Relaxed point defects in Zn3TeSe2 (P3m1)

Each is one defect in a periodic cell, named by the atoms that it adds and removes. Nearby atoms may have rearranged, and its site needn't be the most stable one. Unless it was free, the lattice is the bulk crystal's, which may come from another functional.

Zn in place of one Se atom (Se27Te14Zn43, charge +2), relaxed in r2SCAN:
84
Lattice="8.2333 7.1303 0 10.2917 -3.5651 0 4.1167 0 -20.1372" pbc="T T T"
Zn 16.478 0.007 -20.091
Zn 14.414 3.542 -20.082
Zn 18.514 3.605 -20.089
Zn 12.379 7.113 -20.123
Zn 7.929 -0.172 -19.99
Zn 12.668 -0.184 -19.989
Zn 10.287 3.992 -19.999
Zn 10.286 1.167 -19.762
Te 4.119 -0.018 -17.489
Te 16.442 0.003 -17.477
Te 18.531 3.539 -17.478
Te 14.433 3.562 -17.473
Te 8.233 -0.011 -17.42
Te 12.337 -0.002 -17.426
Te 10.29 3.535 -17.45
Zn 10.289 -1.246 -16.41
Zn 14.436 -1.228 -16.42
Zn 8.18 2.398 -16.426
Zn 12.404 2.405 -16.422
Zn 16.481 2.373 -16.424
Zn 14.365 5.916 -16.404
Zn 10.301 5.973 -16.42
Te 10.288 -1.204 -13.824
Te 14.399 -1.196 -13.834
Te 8.226 2.366 -13.838
Te 12.347 2.368 -13.834
Te 16.466 2.369 -13.834
Te 10.294 5.923 -13.833
Te 14.408 5.937 -13.822
Zn 12.352 -2.39 -12.827
Zn 6.168 1.192 -12.82
Zn 10.289 1.184 -12.835
Zn 14.412 1.191 -12.831
Zn 8.228 4.746 -12.827
Zn 12.355 4.745 -12.821
Zn 16.465 4.743 -12.82
Se 12.347 -2.386 -10.397
Se 6.17 1.186 -10.39
Se 10.286 1.18 -10.403
Se 14.406 1.183 -10.399
Se 8.231 4.744 -10.397
Se 12.345 4.746 -10.391
Se 16.463 4.749 -10.391
Zn 8.233 0.002 -9.65
Zn 12.347 0.001 -9.668
Zn 10.289 3.557 -9.656
Zn 14.405 3.561 -9.655
Zn 18.523 3.56 -9.657
Zn 4.114 -0.001 -9.649
Zn 6.175 3.569 -9.648
Se 4.12 0.002 -7.184
Se 8.23 -0.001 -7.183
Se 12.342 0.003 -7.201
Se 6.172 3.56 -7.182
Se 10.298 3.563 -7.194
Se 14.408 3.558 -7.192
Se 18.523 3.558 -7.196
Zn 6.176 -1.201 -6.472
Zn 10.294 -1.192 -6.475
Zn 4.1 2.392 -6.476
Zn 8.247 2.389 -6.477
Zn 12.355 2.377 -6.458
Zn 16.469 2.38 -6.468
Zn 10.292 5.946 -6.475
Se 6.174 -1.211 -3.962
Se 10.314 -1.193 -3.996
Se 4.103 2.387 -3.968
Se 8.245 2.38 -3.968
Se 12.349 2.376 -3.98
Se 16.461 2.402 -3.989
Se 10.276 5.923 -3.996
Zn 6.174 1.188 -3.702
Zn 2.055 1.149 -3.262
Zn 10.315 1.163 -3.255
Zn 14.425 1.229 -3.256
Zn 8.202 4.78 -3.261
Zn 12.315 4.757 -3.251
Zn 8.278 -2.351 -3.243
Se 8.253 -2.404 -0.765
Se 2.057 1.202 -0.781
Se 10.311 1.195 -0.775
Se 14.375 1.228 -0.776
Se 8.272 4.746 -0.784
Se 12.336 4.743 -0.772

Zn in place of one Se atom (Se27Te14Zn43, charge -2), relaxed in r2SCAN:
84
Lattice="8.2333 7.1303 0 10.2917 -3.5651 0 4.1167 0 -20.1372" pbc="T T T"
Zn 4.126 0.01 -20.118
Zn 16.54 0 -20.128
Zn 18.458 3.638 -20.133
Zn 8.091 -0.061 -19.946
Te 12.233 -0.042 -17.707
Te 10.212 3.482 -17.676
Te 16.405 -0.051 -17.466
Te 4.029 -0.048 -17.455
Te 14.312 3.504 -17.468
Te 18.459 3.521 -17.474
Te 8.06 -0.119 -17.296
Zn 14.25 -1.181 -16.563
Zn 12.213 2.275 -16.572
Zn 10.211 5.804 -16.553
Zn 10.267 -1.2 -16.524
Zn 8.214 2.333 -16.526
Zn 16.397 2.344 -16.498
Zn 14.245 5.845 -16.355
Te 10.26 -1.225 -13.861
Te 14.349 -1.213 -13.889
Te 8.192 2.35 -13.859
Te 12.278 2.34 -13.9
Te 10.234 5.893 -13.879
Te 16.412 2.349 -13.848
Te 14.328 5.889 -13.747
Zn 12.315 -2.419 -12.856
Zn 6.124 1.186 -12.86
Zn 14.337 1.169 -12.87
Zn 10.246 1.154 -12.843
Zn 8.183 4.729 -12.842
Zn 12.259 4.696 -12.816
Zn 16.446 4.731 -12.841
Se 12.354 -2.393 -10.401
Se 6.166 1.183 -10.403
Se 10.283 1.171 -10.392
Se 14.393 1.174 -10.412
Se 8.218 4.747 -10.391
Se 12.325 4.73 -10.374
Se 16.468 4.743 -10.389
Zn 4.121 -0.007 -9.604
Zn 8.228 -0.003 -9.61
Zn 12.349 -0.01 -9.609
Zn 6.166 3.559 -9.619
Zn 10.275 3.554 -9.615
Zn 14.408 3.557 -9.628
Zn 18.533 3.565 -9.613
Se 4.163 0.013 -7.165
Se 8.246 0.002 -7.162
Se 12.387 0.006 -7.162
Se 6.192 3.562 -7.171
Se 10.32 3.582 -7.179
Se 14.45 3.581 -7.188
Se 18.558 3.583 -7.171
Zn 10.324 -1.152 -6.371
Zn 8.255 2.384 -6.417
Zn 12.398 2.399 -6.418
Zn 16.505 2.381 -6.4
Zn 10.342 5.974 -6.395
Zn 6.198 -1.188 -6.276
Zn 4.147 2.382 -6.268
Se 12.462 2.443 -3.99
Se 16.555 2.363 -3.976
Se 8.498 2.524 -3.986
Se 10.415 6.046 -3.965
Se 10.331 -1.163 -3.94
Se 6.252 -1.093 -3.876
Se 4.25 2.386 -3.864
Zn 8.209 -2.396 -3.23
Zn 10.471 1.234 -3.193
Zn 14.455 1.176 -3.231
Zn 2.166 1.31 -3.178
Zn 12.481 4.83 -3.184
Zn 8.4 4.883 -3.188
Zn 7.073 1.75 -2.188
Se 8.237 -2.503 -0.774
Se 10.378 1.14 -0.755
Se 14.369 1.308 -0.775
Se 2.012 1.197 -0.713
Se 12.26 4.732 -0.727
Se 8.3 4.809 -0.746
Zn 8.098 -0.034 -0.624
Zn 6.119 3.511 -0.502
Zn 5.924 1.075 -0.246
Zn 10.274 3.494 -0.014

Zn in place of one Se atom (Se27Te14Zn43, charge -4), loosely relaxed in r2SCAN:
84
Lattice="8.2333 7.1303 0 10.2917 -3.5651 0 4.1167 0 -20.1372" pbc="T T T"
Zn 22.613 3.555 -20.114
Zn 10.251 1.124 -19.942
Te 8.273 -0.031 -17.617
Te 10.321 3.559 -17.587
Te 12.449 -0.062 -17.466
Te 16.503 -0.051 -17.473
Te 14.402 3.535 -17.474
Te 18.553 3.55 -17.479
Te 4.149 -0.04 -17.43
Zn 8.325 2.319 -16.564
Zn 10.317 -1.154 -16.545
Zn 12.309 2.33 -16.529
Zn 16.484 2.355 -16.542
Zn 10.307 5.856 -16.476
Zn 14.525 5.951 -16.502
Zn 14.439 -1.22 -16.418
Te 10.306 -1.188 -13.863
Te 8.247 2.368 -13.882
Te 12.359 2.384 -13.856
Te 16.478 2.372 -13.865
Te 14.445 -1.216 -13.776
Te 10.301 5.944 -13.814
Te 14.426 5.928 -13.837
Zn 10.3 1.198 -12.853
Zn 12.348 -2.373 -12.817
Zn 6.226 1.172 -12.814
Zn 14.419 1.197 -12.849
Zn 8.24 4.741 -12.85
Zn 12.368 4.765 -12.829
Zn 16.493 4.756 -12.841
Se 12.349 -2.372 -10.369
Se 6.192 1.184 -10.373
Se 10.272 1.201 -10.404
Se 14.407 1.177 -10.4
Se 16.477 4.743 -10.391
Se 8.23 4.751 -10.398
Se 12.364 4.758 -10.387
Zn 4.126 0.002 -9.598
Zn 8.239 -0.004 -9.593
Zn 12.328 0.02 -9.629
Zn 6.179 3.568 -9.599
Zn 10.305 3.586 -9.614
Zn 14.413 3.556 -9.621
Zn 18.531 3.563 -9.608
Se 4.127 0.01 -7.162
Se 8.207 0.003 -7.16
Se 12.312 0.013 -7.194
Se 6.168 3.544 -7.16
Se 14.416 3.545 -7.186
Se 10.286 3.585 -7.18
Se 18.519 3.563 -7.168
Zn 10.258 -1.169 -6.39
Zn 12.343 2.394 -6.413
Zn 16.462 2.352 -6.374
Zn 10.311 5.964 -6.382
Zn 6.17 -1.214 -6.291
Zn 4.082 2.399 -6.334
Zn 8.249 2.389 -6.284
Se 10.205 -1.178 -3.972
Se 16.471 2.334 -3.95
Se 12.315 2.393 -3.992
Se 10.307 5.984 -3.959
Se 6.163 -1.141 -3.891
Se 4.068 2.396 -3.931
Se 8.17 2.352 -3.883
Zn 8.138 -2.412 -3.185
Zn 12.288 -2.283 -3.209
Zn 10.242 1.238 -3.202
Zn 14.342 1.181 -3.195
Zn 8.303 4.711 -3.198
Zn 12.393 4.759 -3.19
Zn 5.964 1.293 -2.21
Se 10.378 1.138 -0.759
Se 1.911 1.242 -0.766
Se 14.427 1.281 -0.756
Se 12.268 4.701 -0.752
Se 8.314 4.795 -0.751
Se 8.234 -2.452 -0.74
Zn 4.183 0.139 -0.693
Zn 6.221 3.366 -0.606
Zn 8.14 0.068 -0.321
Zn 12.444 0.029 -0.029
Zn 10.281 3.491 -0.026
Zn 14.361 3.624 -0.033

Zn in place of one Se atom (Se27Te14Zn43, charge -1, atomic moments summing to 0.5 μB), relaxed in r2SCAN:
84
Lattice="8.2333 7.1303 0 10.2917 -3.5651 0 4.1167 0 -20.1372" pbc="T T T"
Zn 8.177 -0.081 -20.072
Zn 12.347 -0.117 -20.129
Zn 4.147 -0.001 -20.1
Zn 16.473 0.012 -20.125
Zn 14.395 3.504 -20.119
Zn 18.493 3.612 -20.111
Te 10.278 3.419 -17.784
Te 4.113 -0.073 -17.45
Te 16.466 -0.073 -17.467
Te 14.378 3.496 -17.461
Te 18.506 3.489 -17.47
Te 8.19 -0.112 -17.406
Te 12.379 -0.108 -17.44
Zn 8.285 2.32 -16.552
Zn 10.279 5.765 -16.614
Zn 10.301 -1.255 -16.455
Zn 12.276 2.309 -16.549
Zn 16.444 2.313 -16.473
Zn 14.424 -1.263 -16.415
Zn 14.375 5.858 -16.403
Te 8.246 2.344 -13.895
Te 12.324 2.342 -13.894
Te 10.28 5.876 -13.936
Te 10.287 -1.235 -13.822
Te 14.417 -1.235 -13.798
Te 16.451 2.338 -13.839
Te 14.387 5.894 -13.79
Zn 12.35 -2.45 -12.861
Zn 8.24 4.722 -12.861
Zn 6.212 1.166 -12.831
Zn 10.287 1.163 -12.842
Zn 14.378 1.17 -12.849
Zn 12.309 4.711 -12.837
Zn 16.462 4.717 -12.821
Se 12.362 -2.414 -10.405
Se 6.193 1.182 -10.385
Se 10.288 1.168 -10.395
Se 14.394 1.184 -10.396
Se 8.231 4.74 -10.411
Se 12.339 4.736 -10.392
Se 16.468 4.733 -10.375
Zn 4.137 -0.01 -9.616
Zn 8.24 -0.014 -9.601
Zn 12.348 -0.025 -9.635
Zn 6.171 3.569 -9.631
Zn 10.286 3.554 -9.633
Zn 14.403 3.564 -9.606
Zn 18.537 3.553 -9.622
Se 4.158 0.01 -7.168
Se 12.356 0.012 -7.182
Se 6.18 3.581 -7.178
Se 10.289 3.59 -7.187
Se 14.418 3.59 -7.151
Se 18.544 3.577 -7.172
Se 8.238 0.01 -7.148
Zn 10.305 -1.165 -6.389
Zn 4.133 2.39 -6.404
Zn 8.237 2.398 -6.403
Zn 12.351 2.404 -6.421
Zn 16.482 2.399 -6.393
Zn 10.328 5.98 -6.413
Zn 6.197 -1.17 -6.258
Se 16.486 2.392 -3.952
Se 4.083 2.487 -3.958
Se 8.295 2.486 -3.957
Se 12.301 2.453 -3.979
Se 10.363 6.034 -3.973
Se 10.277 -1.168 -3.944
Se 6.2 -1.058 -3.836
Zn 8.17 -2.352 -3.195
Zn 12.351 -2.307 -3.166
Zn 10.295 1.207 -3.167
Zn 14.339 1.299 -3.225
Zn 12.435 4.832 -3.196
Zn 8.346 4.861 -3.213
Zn 6.202 2.231 -2.661
Se 14.338 1.279 -0.771
Se 8.321 4.805 -0.765
Se 8.26 -2.474 -0.733
Se 10.285 1.141 -0.722
Se 2.045 1.199 -0.718
Se 12.292 4.694 -0.738
Zn 6.148 0.969 -0.497
Zn 6.165 3.547 -0.499

Zn in place of one Te atom (Se28Te13Zn43, charge +2), relaxed in r2SCAN:
84
Lattice="8.2333 7.1303 0 10.2917 -3.5651 0 4.1167 0 -20.1372" pbc="T T T"
Te 12.278 -0.066 -17.527
Te 16.477 -0.063 -17.529
Te 8.161 0.07 -17.52
Te 10.355 3.609 -17.518
Te 14.425 3.576 -17.51
Te 18.576 3.561 -17.524
Zn 4.129 0.021 -16.576
Zn 10.185 -1.2 -16.462
Zn 12.378 2.333 -16.474
Zn 16.506 2.336 -16.483
Zn 14.379 -0.916 -16.353
Zn 8.287 2.435 -16.431
Zn 14.574 5.844 -16.355
Zn 10.151 5.865 -16.351
Te 10.263 -1.185 -13.867
Te 12.348 2.353 -13.872
Te 16.468 2.366 -13.875
Te 14.398 -1.212 -13.811
Te 8.244 2.378 -13.845
Te 10.287 5.933 -13.795
Te 14.392 5.932 -13.805
Zn 12.299 -2.365 -12.817
Zn 6.203 1.196 -12.812
Zn 10.297 1.187 -12.824
Zn 14.41 1.221 -12.818
Zn 8.194 4.737 -12.797
Zn 12.342 4.709 -12.809
Zn 16.494 4.729 -12.812
Se 12.337 -2.379 -10.4
Se 6.171 1.183 -10.397
Se 10.288 1.182 -10.406
Se 14.403 1.176 -10.402
Se 12.346 4.74 -10.394
Se 16.457 4.745 -10.398
Se 8.228 4.751 -10.386
Zn 4.107 -0.002 -9.64
Zn 8.237 0.001 -9.638
Zn 12.341 0.002 -9.636
Zn 6.171 3.564 -9.63
Zn 10.289 3.557 -9.634
Zn 14.406 3.555 -9.634
Zn 18.52 3.569 -9.628
Se 4.112 -0.004 -7.196
Se 8.23 -0.006 -7.192
Se 12.348 -0.004 -7.19
Se 6.172 3.56 -7.189
Se 10.289 3.559 -7.189
Se 14.406 3.559 -7.19
Se 18.518 3.559 -7.183
Zn 6.172 -1.188 -6.456
Zn 10.291 -1.187 -6.455
Zn 4.118 2.379 -6.458
Zn 8.231 2.377 -6.456
Zn 12.352 2.375 -6.452
Zn 10.291 5.941 -6.457
Zn 16.461 2.372 -6.449
Se 6.167 -1.185 -3.99
Se 10.291 -1.187 -3.987
Se 4.121 2.375 -3.994
Se 8.233 2.367 -3.988
Se 12.35 2.373 -3.988
Se 16.467 2.373 -3.98
Se 10.289 5.938 -3.988
Zn 8.222 -2.366 -3.289
Zn 2.071 1.196 -3.296
Zn 6.176 1.193 -3.254
Zn 10.299 1.198 -3.262
Zn 14.403 1.188 -3.267
Zn 8.238 4.739 -3.278
Zn 12.351 4.752 -3.271
Se 8.221 -2.365 -0.782
Se 2.07 1.198 -0.788
Se 6.171 1.194 -0.767
Se 10.286 1.215 -0.775
Se 14.39 1.175 -0.785
Se 8.233 4.737 -0.768
Se 12.377 4.752 -0.786
Zn 18.526 3.574 -0.545
Zn 4.129 -0.016 -0.054
Zn 8.249 0.036 -0.051
Zn 12.321 0.028 -0.058
Zn 14.413 3.533 -0.056
Zn 6.142 3.577 -0.045
Zn 10.335 3.593 -0.037

Zn in place of one Te atom (Se28Te13Zn43, charge -2), loosely relaxed in r2SCAN:
84
Lattice="8.2333 7.1303 0 10.2917 -3.5651 0 4.1167 0 -20.1372" pbc="T T T"
Zn 4.22 -0.006 -20.127
Zn 8.181 0.003 -20.062
Zn 12.319 -0.039 -20.113
Zn 16.451 -0.044 -20.06
Zn 14.401 3.541 -20.101
Zn 10.306 3.568 -20.024
Zn 18.583 3.566 -20.028
Zn 4.468 0.339 -17.868
Te 12.079 0.05 -17.497
Te 14.523 3.431 -17.485
Te 16.213 -0.164 -17.439
Te 7.794 -0.086 -17.449
Te 18.843 3.486 -17.4
Te 10.269 3.768 -17.423
Zn 8.208 2.373 -16.681
Zn 9.98 -1.25 -16.628
Zn 16.679 2.25 -16.584
Zn 12.295 2.43 -16.584
Zn 13.597 5.663 -16.475
Zn 13.852 -1.564 -16.418
Zn 11.207 6.52 -16.253
Te 10.252 -1.176 -13.921
Te 8.188 2.389 -13.948
Te 12.318 2.438 -13.892
Te 16.457 2.391 -13.905
Te 14.345 -1.116 -13.806
Te 14.392 5.928 -13.843
Te 10.303 5.985 -13.788
Zn 6.13 1.206 -12.921
Zn 10.254 1.218 -12.947
Zn 14.374 1.271 -12.878
Zn 8.208 4.753 -12.921
Zn 16.462 4.771 -12.877
Zn 12.305 -2.326 -12.822
Zn 12.351 4.797 -12.793
Se 10.268 1.204 -10.46
Se 12.316 -2.343 -10.368
Se 6.159 1.213 -10.439
Se 14.396 1.234 -10.404
Se 8.228 4.767 -10.441
Se 16.458 4.756 -10.407
Se 12.335 4.765 -10.348
Zn 4.107 0.039 -9.662
Zn 8.217 0.018 -9.691
Zn 12.331 0.049 -9.666
Zn 6.172 3.595 -9.686
Zn 10.267 3.568 -9.661
Zn 14.403 3.594 -9.621
Zn 18.506 3.572 -9.644
Se 4.108 0.018 -7.199
Se 8.221 0.001 -7.223
Se 12.34 0.028 -7.201
Se 6.186 3.581 -7.222
Se 10.282 3.558 -7.194
Se 14.411 3.578 -7.162
Se 18.525 3.564 -7.184
Zn 4.129 2.414 -6.461
Zn 6.165 -1.163 -6.415
Zn 10.282 -1.173 -6.438
Zn 8.224 2.369 -6.426
Zn 12.35 2.395 -6.399
Zn 16.472 2.382 -6.405
Zn 10.296 5.937 -6.418
Se 6.16 -1.176 -3.973
Se 10.295 -1.193 -4.003
Se 8.234 2.348 -3.982
Se 4.159 2.417 -4.024
Se 12.356 2.374 -3.95
Se 16.472 2.372 -3.964
Se 10.305 5.925 -3.975
Zn 2.112 1.215 -3.294
Zn 8.223 -2.364 -3.202
Zn 6.164 1.197 -3.161
Zn 10.298 1.173 -3.182
Zn 8.242 4.725 -3.194
Zn 14.42 1.201 -3.142
Zn 12.363 4.752 -3.146
Se 2.128 1.219 -0.902
Se 8.248 -2.393 -0.793
Se 8.246 4.714 -0.779
Se 6.143 1.186 -0.721
Se 10.273 1.154 -0.749
Se 14.396 1.18 -0.705
Se 12.375 4.728 -0.706

Zn in place of one Te atom (Se28Te13Zn43, charge -1, atomic moments summing to 0.5 μB), loosely relaxed in r2SCAN:
84
Lattice="8.2333 7.1303 0 10.2917 -3.5651 0 4.1167 0 -20.1372" pbc="T T T"
Zn 14.418 -3.424 -20.129
Zn 8.153 0.031 -20.068
Zn 16.462 0.027 -20.127
Zn 10.313 3.62 -20.102
Zn 14.39 3.603 -20.097
Zn 18.579 3.602 -20.06
Zn 4.202 0.233 -17.795
Te 12.141 -0.022 -17.506
Te 16.381 -0.013 -17.491
Te 14.518 3.536 -17.452
Te 10.301 3.6 -17.459
Te 7.815 -0.081 -17.429
Te 18.916 3.48 -17.425
Zn 10.013 -1.273 -16.593
Zn 14.235 -1.257 -16.567
Zn 8.197 2.338 -16.563
Zn 12.388 2.349 -16.556
Zn 16.706 2.379 -16.544
Zn 13.69 5.791 -16.341
Zn 11.096 5.901 -16.302
Te 10.256 -1.206 -13.922
Te 14.371 -1.186 -13.907
Te 8.203 2.355 -13.901
Te 12.333 2.388 -13.889
Te 16.477 2.364 -13.891
Te 10.304 5.916 -13.775
Te 14.397 5.896 -13.779
Zn 12.328 -2.364 -12.882
Zn 6.134 1.19 -12.893
Zn 10.274 1.173 -12.916
Zn 14.389 1.196 -12.904
Zn 8.216 4.721 -12.864
Zn 12.349 4.736 -12.754
Zn 16.493 4.729 -12.84
Se 12.33 -2.366 -10.425
Se 6.148 1.196 -10.433
Se 10.268 1.18 -10.448
Se 14.396 1.19 -10.439
Se 8.22 4.744 -10.41
Se 16.462 4.741 -10.393
Se 12.333 4.731 -10.329
Zn 4.097 0.013 -9.661
Zn 8.211 0.008 -9.674
Zn 12.335 0.016 -9.672
Zn 6.157 3.571 -9.664
Zn 10.264 3.545 -9.636
Zn 14.409 3.551 -9.634
Zn 18.525 3.563 -9.649
Se 4.087 0.018 -7.206
Se 8.206 0.006 -7.213
Se 12.334 0.022 -7.211
Se 6.165 3.574 -7.208
Se 10.269 3.557 -7.178
Se 14.403 3.568 -7.179
Se 18.518 3.567 -7.19
Zn 4.109 2.402 -6.451
Zn 6.14 -1.167 -6.444
Zn 10.275 -1.168 -6.447
Zn 8.208 2.377 -6.414
Zn 12.343 2.392 -6.41
Zn 16.462 2.382 -6.417
Zn 10.283 5.944 -6.417
Se 10.277 -1.158 -4.003
Se 6.136 -1.147 -3.997
Se 4.125 2.426 -4.008
Se 8.21 2.384 -3.964
Se 12.334 2.405 -3.954
Se 16.461 2.398 -3.971
Se 10.289 5.959 -3.968
Zn 8.199 -2.33 -3.256
Zn 12.366 -2.327 -3.27
Zn 6.144 1.22 -3.177
Zn 10.275 1.213 -3.187
Zn 14.401 1.228 -3.187
Zn 8.231 4.765 -3.189
Zn 12.349 4.788 -3.161
Se 2.082 1.261 -0.855
Se 8.205 -2.317 -0.836
Se 8.238 4.794 -0.758
Se 6.112 1.226 -0.722
Se 10.262 1.213 -0.738
Se 14.405 1.225 -0.739
Se 12.366 4.767 -0.704
Zn 8.183 0.027 -0.002
